Relaxed structures: Pm-3n W(100) on P-421m AgYTe2(001)

2 cells of W(100) on 1 of AgYTe2(001), with [01-1] along [100]; the film is strained by +0.0% and +0.0% in the plane and +0.1% along its normal. The learned potential PET-MAD placed the film on the substrate, for up to three pairs of terminations. DFT then relaxed up to 6 Å on each side of the interface, with the rest of the substrate held and the rest of the film rigid, and the same atoms of each slab alone.

The interface (Ag10Te20W40Y10), relaxed in r2SCAN+rVV10:
80
Lattice="7.1244 0 0 0 7.1244 0 0 0 48" pbc="T T F"
Te 2.019 1.553 6.857
Te 5.11 5.587 6.856
Y 7.122 3.567 7.715
Ag 0.001 0.004 8.217
Ag 3.559 3.57 8.21
Y 3.564 0.001 9.021
Te 5.609 2.054 9.685
Te 1.514 5.077 9.687
Te 2.12 1.442 11.553
Te 5.004 5.682 11.553
Y 0 3.562 11.939
Ag 0 0 12.877
Ag 3.562 3.562 12.877
Y 3.562 0 13.814
Te 5.682 2.12 14.2
Te 1.442 5.004 14.2
Te 2.12 1.442 16.186
Te 5.004 5.682 16.186
Y 0 3.562 16.573
Ag 0 0 17.51
Ag 3.562 3.562 17.51
Y 3.562 0 18.448
Te 5.682 2.12 18.834
Te 1.442 5.004 18.834
Te 2.12 1.442 20.82
Te 5.004 5.682 20.82
Y 0 3.562 21.207
Ag 0 0 22.144
Ag 3.562 3.562 22.144
Y 3.562 0 23.081
Te 5.69 2.065 23.394
Te 1.436 5.049 23.427
Te 2.342 1.654 25.499
Te 4.88 5.561 25.476
Y 7.097 3.524 25.569
Ag 3.856 3.457 27.375
Te 1.565 5.138 27.564
Ag 6.228 6.341 27.705
Y 3.465 0.199 27.908
Te 6.423 2.481 28.377
W 5.154 5.084 30.012
W 1.575 1.592 30.082
W 2.488 4.232 30.09
W 0.783 6.106 30.072
W 5.991 0.561 30.238
W 4.194 2.464 30.165
W 6.926 3.382 31.112
W 3.36 6.883 31.078
W 0.67 0.652 32.542
W 2.447 2.424 32.537
W 4.226 4.212 32.514
W 1.564 5.112 32.498
W 6.016 5.968 32.531
W 5.119 1.537 32.564
W 6.909 3.319 33.706
W 3.341 6.872 33.693
W 6.018 0.641 35.016
W 1.565 1.532 35.015
W 4.237 2.423 35.015
W 2.455 4.203 35.016
W 5.127 5.094 35.015
W 0.675 5.985 35.015
W 6.91 3.313 36.255
W 3.348 6.875 36.255
W 0.681 0.647 37.543
W 5.129 1.533 37.52
W 2.45 2.415 37.54
W 4.243 4.209 37.543
W 1.567 5.095 37.52
W 6.012 5.977 37.54
W 6.91 3.311 38.792
W 3.347 6.874 38.792
W 6.029 0.631 39.968
W 4.237 2.427 39.967
W 2.467 4.193 39.968
W 0.675 5.99 39.967
W 1.57 1.531 40.204
W 5.132 5.093 40.204
W 6.908 3.306 41.171
W 3.346 6.868 41.171

The strained slab of Pm-3n W(100) alone (W40), relaxed in r2SCAN+rVV10:
40
Lattice="7.1244 0 0 0 7.1244 0 0 0 25.6" pbc="T T F"
W 1.56 1.605 7.26
W 5.122 5.168 7.26
W 6.035 0.693 7.363
W 4.22 2.508 7.357
W 2.473 4.255 7.363
W 0.657 6.071 7.357
W 6.901 3.389 8.205
W 3.339 6.951 8.205
W 0.68 0.725 9.707
W 5.122 1.606 9.708
W 2.441 2.486 9.707
W 4.242 4.287 9.707
W 1.56 5.168 9.708
W 6.003 6.048 9.707
W 6.904 3.386 10.882
W 3.342 6.948 10.882
W 6.013 0.714 12.186
W 1.56 1.605 12.185
W 4.233 2.495 12.185
W 2.451 4.276 12.186
W 5.123 5.167 12.185
W 0.671 6.057 12.185
W 6.906 3.386 13.425
W 3.344 6.948 13.425
W 0.677 0.72 14.713
W 5.125 1.606 14.69
W 2.446 2.487 14.71
W 4.239 4.282 14.713
W 1.563 5.168 14.69
W 6.008 6.05 14.71
W 6.905 3.384 15.963
W 3.343 6.946 15.963
W 6.025 0.703 17.138
W 4.233 2.5 17.137
W 2.463 4.265 17.138
W 0.671 6.062 17.137
W 1.566 1.603 17.374
W 5.128 5.166 17.374
W 6.904 3.379 18.341
W 3.342 6.941 18.341

The interface (Ag10Te20W40Y10), relaxed in r2SCAN+rVV10:
80
Lattice="7.1244 0 0 0 7.1244 0 0 0 48" pbc="T T F"
Te 2.019 1.553 7.081
Te 5.11 5.587 7.08
Y 7.122 3.567 7.939
Ag 0.001 0.004 8.441
Ag 3.559 3.57 8.434
Y 3.564 0.001 9.245
Te 5.609 2.054 9.909
Te 1.514 5.077 9.911
Te 2.12 1.442 11.777
Te 5.004 5.682 11.777
Y 0 3.562 12.163
Ag 0 0 13.1
Ag 3.562 3.562 13.1
Y 3.562 0 14.038
Te 5.682 2.12 14.424
Te 1.442 5.004 14.424
Te 2.12 1.442 16.41
Te 5.004 5.682 16.41
Y 0 3.562 16.797
Ag 0 0 17.734
Ag 3.562 3.562 17.734
Y 3.562 0 18.672
Te 5.682 2.12 19.058
Te 1.442 5.004 19.058
Te 2.12 1.442 21.044
Te 5.004 5.682 21.044
Y 0 3.562 21.43
Ag 0 0 22.368
Ag 3.562 3.562 22.368
Y 3.562 0 23.305
Te 5.673 2.105 23.676
Te 1.461 5.016 23.683
Te 5.044 5.704 25.647
Te 2.207 1.417 25.759
Y 0.03 3.523 25.926
Ag 7.106 0.075 26.883
Ag 3.547 3.663 26.884
Y 3.693 7.014 28.243
Te 1.313 4.969 28.344
Te 5.723 2.256 28.396
W 0.044 0.087 29.766
W 3.575 3.7 29.768
W 1.831 1.86 30.885
W 5.335 5.482 30.871
W 4.489 1.018 31.08
W 6.281 2.806 31.06
W 0.911 4.559 31.05
W 2.7 6.356 31.108
W 0.018 0.107 32.228
W 3.58 3.685 32.229
W 2.682 1.026 33.472
W 5.362 1.897 33.517
W 0.915 2.791 33.491
W 6.252 4.578 33.48
W 1.807 5.468 33.53
W 4.482 6.348 33.48
W 0.023 0.121 34.772
W 3.589 3.684 34.772
W 4.475 1.011 36.005
W 1.805 1.903 36.006
W 6.256 2.792 36.006
W 0.913 4.573 36.005
W 5.367 5.465 36.006
W 2.693 6.355 36.006
W 0.024 0.121 37.307
W 3.587 3.683 37.307
W 2.692 1.016 38.48
W 5.371 1.902 38.475
W 0.925 2.784 38.481
W 6.254 4.579 38.48
W 1.809 5.464 38.475
W 4.487 6.346 38.481
W 0.027 0.118 39.95
W 3.589 3.68 39.95
W 4.477 1.012 40.813
W 6.261 2.794 40.807
W 0.915 4.574 40.813
W 2.699 6.356 40.807
W 1.81 1.91 40.932
W 5.372 5.472 40.932

The strained slab of Pm-3n W(100) alone (W40), relaxed in r2SCAN+rVV10:
40
Lattice="7.1244 0 0 0 7.1244 0 0 0 25.6" pbc="T T F"
W 0.026 0.128 7.261
W 3.588 3.69 7.261
W 1.808 1.909 8.311
W 5.37 5.471 8.311
W 4.475 1.015 8.429
W 6.264 2.804 8.429
W 0.913 4.577 8.429
W 2.702 6.366 8.429
W 0.027 0.128 9.651
W 3.589 3.69 9.651
W 2.696 1.021 10.871
W 5.37 1.909 10.928
W 0.92 2.797 10.87
W 6.258 4.583 10.871
W 1.808 5.471 10.928
W 4.482 6.359 10.87
W 0.027 0.128 12.198
W 3.59 3.69 12.198
W 4.479 1.017 13.407
W 1.809 1.909 13.408
W 6.26 2.799 13.408
W 0.917 4.58 13.407
W 5.371 5.472 13.408
W 2.697 6.361 13.408
W 0.028 0.128 14.709
W 3.591 3.69 14.709
W 2.696 1.023 15.882
W 5.375 1.908 15.877
W 0.929 2.791 15.883
W 6.258 4.585 15.882
W 1.813 5.471 15.877
W 4.491 6.353 15.883
W 0.031 0.125 17.352
W 3.593 3.687 17.352
W 4.481 1.019 18.215
W 6.265 2.8 18.209
W 0.919 4.581 18.215
W 2.703 6.362 18.209
W 1.814 1.916 18.333
W 5.376 5.478 18.333
